Relaxed crystal structures

ZnInAsTe (Pmn21), relaxed in HSE06:
{"group": "Pmn2_1", "cell": {"a": 4.326, "b": 8.67, "c": 6.133}, "sites": [["Zn", "2a", 0, 0.136, 0], ["In", "2a", 0, 0.6104, 0.0297], ["As", "2a", 0, 0.3681, 0.7726], ["Te", "2a", 0, 0.8789, 0.7561]]}
